Relaxed crystal structures

Pr3Th5As8 (R-3m), relaxed in r2SCAN+rVV10:
{"group": "R-3m", "cell": {"a": 8.51, "c": 20.85}, "sites": [["Pr", "9d", 0.5, 0, 0.5], ["Th", "3a", 0, 0, 0], ["Th", "3b", 0, 0, 0.5], ["Th", "9e", 0.5, 0, 0], ["As", "6c", 0, 0, 0.252], ["As", "18h", 0.1656, 0.8344, 0.5845]]}

Pr3Th5As8 (R-3m), relaxed in r2SCAN:
{"group": "R-3m", "cell": {"a": 8.541, "c": 20.917}, "sites": [["Pr", "9d", 0.5, 0, 0.5], ["Th", "3a", 0, 0, 0], ["Th", "3b", 0, 0, 0.5], ["Th", "9e", 0.5, 0, 0], ["As", "6c", 0, 0, 0.2521], ["As", "18h", 0.1655, 0.8345, 0.5845]]}
